Relaxed structures: Fmmm Rb2P3(011) on Fm-3m LiH(100)

1 cell of Rb2P3(011) on 10 of LiH(100), with [100] along [01-2]; the film is strained by +2.3% and −0.4% in the plane and −0.5% along its normal. The learned potential PET-MAD placed the film on the substrate, for up to three pairs of terminations. DFT then relaxed up to 6 Å on each side of the interface, with the rest of the substrate held and the rest of the film rigid, and the same atoms of each slab alone.

The interface (90 H, 90 Li, 36 P and 24 Rb atoms), relaxed in r2SCAN+rVV10:
240
Lattice="2.822 8.4661 0 -8.4661 2.822 0 0 0 56" pbc="T T F"
H -4.233 1.412 7.422
H -1.411 1.412 7.422
H -7.055 4.234 7.422
H -4.233 4.234 7.422
H -1.411 4.234 7.422
H 1.411 4.234 7.422
H -4.233 7.056 7.422
H -1.411 7.056 7.422
H 1.412 7.056 7.422
H -4.233 9.878 7.422
Li -5.645 2.821 7.485
Li -2.823 2.821 7.485
Li -0.001 2.821 7.485
Li -5.645 5.643 7.485
Li -2.823 5.643 7.485
Li -0.001 5.643 7.485
Li -5.645 8.465 7.485
Li -2.823 8.465 7.485
Li -0.001 8.465 7.485
Li 2.821 8.465 7.485
H 0.001 0.001 9.409
Li -4.235 1.412 9.405
Li -1.413 1.412 9.405
H -5.643 2.823 9.409
H -2.821 2.823 9.409
H 0.001 2.823 9.409
Li -7.057 4.234 9.405
Li -4.235 4.234 9.405
Li -1.413 4.234 9.405
Li 1.409 4.234 9.405
H -5.643 5.645 9.409
H -2.821 5.645 9.409
H 0.001 5.645 9.409
Li -4.235 7.056 9.405
Li -1.413 7.056 9.405
Li 1.409 7.056 9.405
H -5.643 8.467 9.409
H -2.821 8.467 9.409
H 0.001 8.467 9.409
Li -4.235 9.878 9.405
Li 0 0 11.387
H -4.233 1.411 11.387
H -1.411 1.411 11.387
Li -5.644 2.822 11.387
Li -2.822 2.822 11.387
Li 0 2.822 11.387
H -7.055 4.233 11.387
H -4.233 4.233 11.387
H -1.411 4.233 11.387
H 1.411 4.233 11.387
Li -5.644 5.644 11.387
Li -2.822 5.644 11.387
Li 0 5.644 11.387
H -4.233 7.055 11.387
H -1.411 7.055 11.387
H 1.411 7.055 11.387
Li -5.644 8.466 11.387
Li -2.822 8.466 11.387
Li 0 8.466 11.387
H -4.233 9.877 11.387
H 0 0 13.383
Li -4.233 1.411 13.383
Li -1.411 1.411 13.383
H -5.644 2.822 13.383
H -2.822 2.822 13.383
H 0 2.822 13.383
Li -7.055 4.233 13.383
Li -4.233 4.233 13.383
Li -1.411 4.233 13.383
Li 1.411 4.233 13.383
H -5.644 5.644 13.383
H -2.822 5.644 13.383
H 0 5.644 13.383
Li -4.233 7.055 13.383
Li -1.411 7.055 13.383
Li 1.411 7.055 13.383
H -5.644 8.466 13.383
H -2.822 8.466 13.383
H 0 8.466 13.383
Li -4.233 9.877 13.383
Li 0 0 15.378
H -4.233 1.411 15.378
H -1.411 1.411 15.378
Li -5.644 2.822 15.378
Li -2.822 2.822 15.378
Li 0 2.822 15.378
H -7.055 4.233 15.378
H -4.233 4.233 15.378
H -1.411 4.233 15.378
H 1.411 4.233 15.378
Li -5.644 5.644 15.378
Li -2.822 5.644 15.378
Li 0 5.644 15.378
H -4.233 7.055 15.378
H -1.411 7.055 15.378
H 1.411 7.055 15.378
Li -5.644 8.466 15.378
Li -2.822 8.466 15.378
Li 0 8.466 15.378
H -4.233 9.877 15.378
H 0 0 17.374
Li -4.233 1.411 17.374
Li -1.411 1.411 17.374
H -5.644 2.822 17.374
H -2.822 2.822 17.374
H 0 2.822 17.374
Li -7.055 4.233 17.374
Li -4.233 4.233 17.374
Li -1.411 4.233 17.374
Li 1.411 4.233 17.374
H -5.644 5.644 17.374
H -2.822 5.644 17.374
H 0 5.644 17.374
Li -4.233 7.055 17.374
Li -1.411 7.055 17.374
Li 1.411 7.055 17.374
H -5.644 8.466 17.374
H -2.822 8.466 17.374
H 0 8.466 17.374
Li -4.233 9.877 17.374
Li -5.636 2.818 19.341
H -4.238 4.232 19.345
H -1.401 4.227 19.344
H -1.405 7.058 19.34
H -1.409 9.873 19.35
H -1.403 1.407 19.363
Li -2.818 2.824 19.36
Li -0.008 2.832 19.353
H -7.061 4.236 19.354
Li -2.814 5.649 19.358
Li 0 5.645 19.368
Li -5.633 5.657 19.356
H -7.047 7.053 19.368
H -4.241 7.059 19.359
H 1.42 7.055 19.369
Li -5.645 8.458 19.362
Li -2.818 8.454 19.363
Li -0.001 8.457 19.363
Li 2.811 8.457 19.352
H -4.246 9.872 19.359
Li -1.434 1.408 21.349
H -5.68 2.823 21.252
H -2.819 2.813 21.324
H 0.027 2.8 21.349
Li -7.063 4.253 21.268
Li -4.184 4.267 21.327
H -2.827 5.636 21.282
H 0.029 5.637 21.331
H -2.837 8.477 21.337
H 0.024 8.475 21.349
Li -4.236 9.836 21.316
Li -1.39 9.841 21.333
H -8.455 2.823 21.379
Li 1.403 4.25 21.366
Li -1.421 4.278 21.361
H -5.656 5.64 21.369
Li -4.177 7.035 21.394
Li -1.416 7.029 21.365
Li 1.375 7.04 21.381
H -5.648 8.468 21.397
Li -5.648 2.826 23.009
Li -0.025 2.838 23.24
H -1.389 4.184 23.231
H -1.405 7.069 23.161
Li -0.012 0.009 23.265
H -4.26 1.479 23.304
Li -2.798 2.87 23.307
H -4.299 4.176 23.277
Li -5.597 5.64 23.305
Li -5.619 8.436 23.325
H -1.396 1.416 23.414
H -4.226 7.039 23.395
Li -2.76 8.395 23.442
Li -0.066 8.461 23.418
H -7.036 4.201 23.542
Li -0.079 5.657 23.507
H -7.046 7.015 23.479
H 1.453 7.069 23.512
H -4.208 9.914 23.453
Li -2.75 5.614 23.65
Rb -5.353 2.673 25.712
P -0.984 5.905 26.011
P -2.608 4.51 26.234
P -1.439 7.993 26.22
Rb 0.795 3.142 26.803
Rb 2.079 7.076 26.81
P -4.214 5.064 27.569
P -3.044 8.531 27.567
P -4.605 7.129 27.994
Rb -2.983 1.871 28.597
Rb -1.45 6.062 29.225
P 0.125 0.83 29.581
P -0.135 2.882 30.214
P 1.502 7.818 30.222
Rb -5.111 4.918 30.834
Rb -3.691 9.184 30.831
P -1.839 3.445 31.42
P -0.203 8.399 31.42
P -3.301 1.983 32.008
Rb 0.973 5.259 32.568
Rb -0.155 0.929 33.081
P -4.345 7.028 33.642
P -5.811 5.566 34.231
P -4.628 9.079 34.225
Rb -2.543 4.098 34.816
Rb -1.141 8.299 34.819
P 0.945 3.313 35.406
P 2.13 6.825 35.406
P 0.668 5.363 35.994
Rb -6.346 2.995 36.554
Rb -4.652 7.132 37.066
P -3.197 1.942 37.628
P -3.481 3.993 38.211
P -1.842 8.947 38.217
Rb 0.006 3.213 38.805
Rb 1.426 7.478 38.802
P -5.188 4.561 39.391
P -3.552 9.515 39.392
P -6.651 3.099 39.98
Rb -2.376 6.376 40.54
Rb -3.505 2.046 41.052
P 0.772 5.322 41.614
P -0.694 3.861 42.203
P 0.489 7.373 42.197
Rb -5.893 5.214 42.788
Rb -4.491 9.415 42.791
P -2.428 4.433 43.35
P -1.236 7.948 43.357
P -2.667 6.472 44.025
Rb -1.145 1.264 44.433
Rb 0.48 5.421 45.003
P -6.633 3.086 45.608
P -6.814 5.09 46.402
P -5.159 10.059 46.399
Rb -3.446 4.194 46.608
Rb -1.927 8.76 46.609
P -0.203 2.86 47.311
P 1.452 7.868 47.285
P -1.667 1.427 47.855
Rb -6.362 7.711 48.651

The strained slab of Fmmm Rb2P3(011) alone (36 P and 24 Rb atoms), relaxed in r2SCAN+rVV10:
60
Lattice="2.822 8.4661 0 -8.4661 2.822 0 0 0 38.4" pbc="T T F"
Rb -4.618 2.407 7.37
P -0.916 5.873 8.086
P -2.319 4.407 8.768
P -1.162 7.89 8.762
Rb 0.921 3.12 9.396
Rb 2.204 6.976 9.4
P -4.213 5.005 9.632
P -3.036 8.546 9.626
P -4.394 7.033 10.415
Rb -3.023 1.875 10.998
Rb -1.417 6.043 11.53
P 0.157 0.81 12.047
P -0.121 2.863 12.645
P 1.514 7.81 12.643
Rb -5.109 4.908 13.221
Rb -3.689 9.174 13.218
P -1.838 3.434 13.807
P -0.201 8.389 13.807
P -3.3 1.973 14.395
Rb 0.974 5.249 14.955
Rb -0.154 0.919 15.468
P -4.343 7.018 16.03
P -5.81 5.556 16.618
P -4.627 9.069 16.612
Rb -2.542 4.088 17.204
Rb -1.14 8.289 17.207
P 0.946 3.303 17.793
P 2.132 6.815 17.793
P 0.669 5.353 18.381
Rb -6.344 2.985 18.941
Rb -4.651 7.122 19.454
P -3.196 1.932 20.016
P -3.479 3.983 20.598
P -1.84 8.937 20.604
Rb 0.007 3.203 21.192
Rb 1.428 7.468 21.19
P -5.187 4.551 21.779
P -3.551 9.505 21.779
P -6.649 3.089 22.367
Rb -2.375 6.365 22.927
Rb -3.503 2.036 23.439
P 0.774 5.312 24.001
P -0.693 3.851 24.59
P 0.49 7.363 24.584
Rb -5.891 5.204 25.175
Rb -4.489 9.405 25.178
P -2.426 4.423 25.737
P -1.234 7.938 25.744
P -2.665 6.462 26.412
Rb -1.143 1.254 26.821
Rb 0.481 5.411 27.39
P -6.631 3.076 27.995
P -6.813 5.08 28.789
P -5.157 10.049 28.787
Rb -3.444 4.184 28.995
Rb -1.925 8.75 28.996
P -0.202 2.849 29.698
P 1.453 7.858 29.672
P -1.666 1.417 30.242
Rb -6.361 7.701 31.038

The interface (90 H, 90 Li, 36 P and 24 Rb atoms), relaxed in r2SCAN+rVV10:
240
Lattice="2.822 8.4661 0 -8.4661 2.822 0 0 0 56" pbc="T T F"
H -4.233 1.412 6.759
H -1.411 1.412 6.759
Li -5.645 2.821 6.822
Li -2.823 2.821 6.822
Li -0.001 2.821 6.822
H -7.055 4.234 6.759
H -4.233 4.234 6.759
H -1.411 4.234 6.759
H 1.411 4.234 6.759
Li -5.645 5.643 6.822
Li -2.823 5.643 6.822
Li -0.001 5.643 6.822
H -4.233 7.056 6.759
H -1.411 7.056 6.759
H 1.412 7.056 6.759
Li -5.645 8.465 6.822
Li -2.823 8.465 6.822
Li -0.001 8.465 6.822
Li 2.821 8.465 6.822
H -4.233 9.878 6.759
H 0.001 0.001 8.745
Li -4.235 1.412 8.742
Li -1.413 1.412 8.742
H -5.643 2.823 8.745
H -2.821 2.823 8.745
H 0.001 2.823 8.745
Li -7.057 4.234 8.742
Li -4.235 4.234 8.742
Li -1.413 4.234 8.742
Li 1.409 4.234 8.742
H -5.643 5.645 8.745
H -2.821 5.645 8.745
H 0.001 5.645 8.745
Li -4.235 7.056 8.742
Li -1.413 7.056 8.742
Li 1.409 7.056 8.742
H -5.643 8.467 8.745
H -2.821 8.467 8.745
H 0.001 8.467 8.745
Li -4.235 9.878 8.742
Li 0 0 10.724
H -4.233 1.411 10.724
H -1.411 1.411 10.724
Li -5.644 2.822 10.724
Li -2.822 2.822 10.724
Li 0 2.822 10.724
H -7.055 4.233 10.724
H -4.233 4.233 10.724
H -1.411 4.233 10.724
H 1.411 4.233 10.724
Li -5.644 5.644 10.724
Li -2.822 5.644 10.724
Li 0 5.644 10.724
H -4.233 7.055 10.724
H -1.411 7.055 10.724
H 1.411 7.055 10.724
Li -5.644 8.466 10.724
Li -2.822 8.466 10.724
Li 0 8.466 10.724
H -4.233 9.877 10.724
H 0 0 12.719
Li -4.233 1.411 12.719
Li -1.411 1.411 12.719
H -5.644 2.822 12.719
H -2.822 2.822 12.719
H 0 2.822 12.719
Li -7.055 4.233 12.719
Li -4.233 4.233 12.719
Li -1.411 4.233 12.719
Li 1.411 4.233 12.719
H -5.644 5.644 12.719
H -2.822 5.644 12.719
H 0 5.644 12.719
Li -4.233 7.055 12.719
Li -1.411 7.055 12.719
Li 1.411 7.055 12.719
H -5.644 8.466 12.719
H -2.822 8.466 12.719
H 0 8.466 12.719
Li -4.233 9.877 12.719
Li 0 0 14.715
H -4.233 1.411 14.715
H -1.411 1.411 14.715
Li -5.644 2.822 14.715
Li -2.822 2.822 14.715
Li 0 2.822 14.715
H -7.055 4.233 14.715
H -4.233 4.233 14.715
H -1.411 4.233 14.715
H 1.411 4.233 14.715
Li -5.644 5.644 14.715
Li -2.822 5.644 14.715
Li 0 5.644 14.715
H -4.233 7.055 14.715
H -1.411 7.055 14.715
H 1.411 7.055 14.715
Li -5.644 8.466 14.715
Li -2.822 8.466 14.715
Li 0 8.466 14.715
H -4.233 9.877 14.715
H 0 0 16.71
Li -4.233 1.411 16.71
Li -1.411 1.411 16.71
H -5.644 2.822 16.71
H -2.822 2.822 16.71
H 0 2.822 16.71
Li -7.055 4.233 16.71
Li -4.233 4.233 16.71
Li -1.411 4.233 16.71
Li 1.411 4.233 16.71
H -5.644 5.644 16.71
H -2.822 5.644 16.71
H 0 5.644 16.71
Li -4.233 7.055 16.71
Li -1.411 7.055 16.71
Li 1.411 7.055 16.71
H -5.644 8.466 16.71
H -2.822 8.466 16.71
H 0 8.466 16.71
Li -4.233 9.877 16.71
H -1.418 1.403 18.695
Li -5.646 2.818 18.696
Li -2.832 2.825 18.688
Li 0.01 2.821 18.678
H -7.053 4.224 18.69
H -4.231 4.23 18.697
H -1.416 4.239 18.693
H 1.413 4.241 18.691
Li -5.639 5.646 18.698
Li 0.009 5.648 18.692
Li -2.834 5.652 18.692
H -4.229 7.06 18.702
H -1.412 7.061 18.709
H 1.411 7.057 18.707
Li -5.637 8.466 18.701
Li -2.833 8.465 18.702
Li -0.003 8.462 18.69
H -4.233 9.874 18.709
H -1.414 9.874 18.709
Li -5.637 11.282 18.697
Li -1.419 1.386 20.64
H -0.007 2.821 20.586
Li -1.425 4.252 20.63
H -0.006 0.001 20.699
H -5.641 2.813 20.701
H -2.82 2.813 20.675
Li -7.009 4.221 20.675
Li -4.268 4.252 20.7
H -5.643 5.644 20.653
H -2.816 5.65 20.691
H -0.007 5.654 20.68
Li -4.267 7.043 20.73
Li -7 7.057 20.679
Li -1.421 7.065 20.677
Li 1.437 7.053 20.703
H -5.644 8.463 20.71
H -2.816 8.466 20.718
H -0.007 8.472 20.712
Li -4.243 9.872 20.725
Li -1.429 9.88 20.685
Li 0.025 2.795 22.343
Li -2.842 2.829 22.562
H -4.205 4.208 22.646
H -7.094 4.268 22.643
Li -2.842 5.636 22.619
Li 0.01 5.673 22.574
H -1.392 1.466 22.719
Li -8.443 2.821 22.703
Li -5.661 2.84 22.723
H -1.405 4.222 22.68
H 1.346 4.219 22.672
H -4.218 7.043 22.721
H 1.4 7.066 22.702
Li -2.839 8.468 22.659
Li 0.011 8.466 22.651
H -4.227 9.879 22.705
H -4.214 1.411 22.779
H -1.411 7.04 22.764
Li -5.648 8.451 22.805
Li -5.602 5.604 22.982
Rb -0.046 3.197 24.998
P -5.401 5.138 25.858
P -5.728 7.213 26.36
P -6.819 3.625 26.454
Rb -3.576 2.227 27.089
Rb -2.222 6.348 27.059
P 1.01 4.949 27.538
P -0.093 1.357 27.627
P -0.375 3.425 28.232
Rb -4.664 9.56 28.673
Rb -5.761 5.268 29.252
P -1.477 8.513 29.757
P -4.572 2.097 30.371
P -2.933 7.041 30.37
Rb -1.086 1.317 30.964
Rb 0.334 5.582 30.961
P -6.28 2.665 31.55
P -4.644 7.619 31.55
P -4.921 9.669 32.139
Rb -3.468 4.479 32.698
Rb -1.774 8.616 33.211
P -0.32 3.426 33.773
P -1.786 1.965 34.361
P -0.603 5.477 34.356
Rb -6.984 3.318 34.947
Rb -5.583 7.519 34.95
P -3.496 2.533 35.536
P -2.311 6.045 35.536
P -3.773 4.583 36.124
Rb 0.501 7.86 36.684
Rb -0.627 3.53 37.197
P -4.816 9.629 37.759
P -7.922 3.213 38.342
P -6.283 8.167 38.347
Rb -4.435 2.433 38.936
Rb -3.015 6.698 38.933
P -1.163 0.959 39.522
P 0.473 5.913 39.522
P 0.196 7.964 40.11
Rb -6.817 5.596 40.67
Rb -5.124 9.732 41.183
P -3.669 4.543 41.745
P -5.135 3.081 42.333
P -3.952 6.594 42.328
Rb -1.867 1.613 42.919
Rb -0.466 5.813 42.922
P -6.865 3.653 43.477
P -5.674 7.167 43.483
P -7.12 5.696 44.109
Rb -2.79 8.957 44.545
Rb -3.939 4.636 45.212
P 0.189 7.966 45.827
P -2.87 1.548 46.492
P -1.23 6.466 46.484
Rb -7.915 3.521 46.725
Rb -6.447 7.917 46.723
P -4.714 2.148 47.443
P -3.075 7.08 47.429
P -3.398 9.153 47.866
Rb -0.582 8.203 49.26

The strained slab of Fmmm Rb2P3(011) alone (36 P and 24 Rb atoms), relaxed in r2SCAN+rVV10:
60
Lattice="2.822 8.4661 0 -8.4661 2.822 0 0 0 38.4" pbc="T T F"
Rb 0.392 3.182 6.966
P -5.205 5.056 8.255
P -6.694 3.582 8.746
P -5.518 7.13 8.737
Rb -3.496 2.226 9.44
Rb -2.141 6.294 9.443
P -0.093 1.367 9.669
P 1.092 4.939 9.662
P -0.341 3.433 10.32
Rb -4.655 9.576 10.943
Rb -5.832 5.268 11.568
P -1.46 8.509 12.08
P -4.556 2.096 12.676
P -2.922 7.04 12.675
Rb -1.089 1.321 13.235
Rb 0.332 5.586 13.232
P -6.283 2.669 13.82
P -4.646 7.623 13.821
P -4.923 9.673 14.409
Rb -3.471 4.484 14.969
Rb -1.777 8.62 15.481
P -0.322 3.43 16.043
P -1.789 1.969 16.632
P -0.606 5.482 16.626
Rb -6.987 3.322 17.217
Rb -5.585 7.523 17.22
P -3.499 2.537 17.807
P -2.313 6.049 17.806
P -3.776 4.588 18.395
Rb 0.499 7.864 18.955
Rb -0.63 3.534 19.467
P -4.819 9.633 20.029
P -7.924 3.218 20.612
P -6.286 8.171 20.618
Rb -4.438 2.437 21.206
Rb -3.018 6.703 21.203
P -1.166 0.963 21.792
P 0.47 5.918 21.793
P 0.193 7.968 22.381
Rb -6.82 5.6 22.941
Rb -5.127 9.736 23.453
P -3.672 4.547 24.015
P -5.138 3.085 24.604
P -3.955 6.598 24.598
Rb -1.87 1.617 25.189
Rb -0.468 5.818 25.192
P -6.868 3.657 25.747
P -5.677 7.171 25.753
P -7.123 5.7 26.38
Rb -2.792 8.961 26.816
Rb -3.942 4.641 27.483
P 0.186 7.97 28.097
P -2.873 1.553 28.762
P -1.233 6.471 28.754
Rb -7.917 3.526 28.995
Rb -6.449 7.921 28.993
P -4.717 2.152 29.713
P -3.078 7.084 29.699
P -3.401 9.157 30.136
Rb -0.585 8.207 31.531
